Relaxed crystal structures

ScNiSi (P63mc), relaxed in r2SCAN:
{"group": "P6_3mc", "cell": {"a": 4.022, "c": 6.383}, "sites": [["Sc", "2a", 0, 0, 0], ["Ni", "2b", "1/3", "2/3", 0.2911], ["Si", "2b", "1/3", "2/3", 0.7323]]}

ScNiSi (P63/mmc), relaxed in r2SCAN:
{"group": "P6_3/mmc", "cell": {"a": 4.029, "c": 6.347}, "sites": [["Sc", "2a", 0, 0, 0], ["Ni", "2c", "1/3", "2/3", 0.25], ["Si", "2d", "1/3", "2/3", 0.75]]}

ScNiSi (F-43m), relaxed in PBE:
{"group": "F-43m", "cell": {"a": 5.818}, "sites": [["Sc", "4b", 0.5, 0.5, 0.5], ["Ni", "4c", 0.25, 0.25, 0.25], ["Si", "4a", 0, 0, 0]]}

ScNiSi (Imm2), relaxed in r2SCAN:
{"group": "Imm2", "cell": {"a": 6.512, "b": 3.984, "c": 6.861}, "sites": [["Sc", "2a", 0, 0, 0.703], ["Sc", "2b", 0, 0.5, 0.2736], ["Ni", "4c", 0.2072, 0, 0.0711], ["Si", "4c", 0.2912, 0, 0.4022]]}

ScNiSi (C2/m), relaxed in r2SCAN:
{"group": "I2/m", "cell": {"a": 6.368, "b": 3.923, "c": 7.125, "beta": 90.25}, "sites": [["Sc", "4i", 0.7595, 0, 0.4492], ["Ni", "4i", 0.4397, 0, 0.1736], ["Si", "4i", 0.0608, 0, 0.1652]]}

ScNiSi (Imm2), relaxed in r2SCAN:
{"group": "Imm2", "cell": {"a": 19.247, "b": 3.987, "c": 6.911}, "sites": [["Sc", "2a", 0, 0, 0.708], ["Sc", "2b", 0, 0.5, 0.2923], ["Sc", "4c", 0.1656, 0, 0.8009], ["Sc", "4c", 0.1685, 0.5, 0.2124], ["Ni", "4c", 0.0705, 0, 0.0814], ["Ni", "4c", 0.1081, 0.5, 0.5848], ["Ni", "4c", 0.2272, 0, 0.4303], ["Si", "4c", 0.0664, 0.5, 0.9119], ["Si", "4c", 0.0975, 0, 0.4122], ["Si", "4c", 0.2657, 0, 0.101]]}

ScNiSi (P-6m2), relaxed in r2SCAN:
{"group": "P-6m2", "cell": {"a": 4.008, "c": 6.448}, "sites": [["Sc", "1a", 0, 0, 0], ["Sc", "1b", 0, 0, 0.5], ["Ni", "2h", "1/3", "2/3", 0.2647], ["Si", "2i", "2/3", "1/3", 0.2394]]}
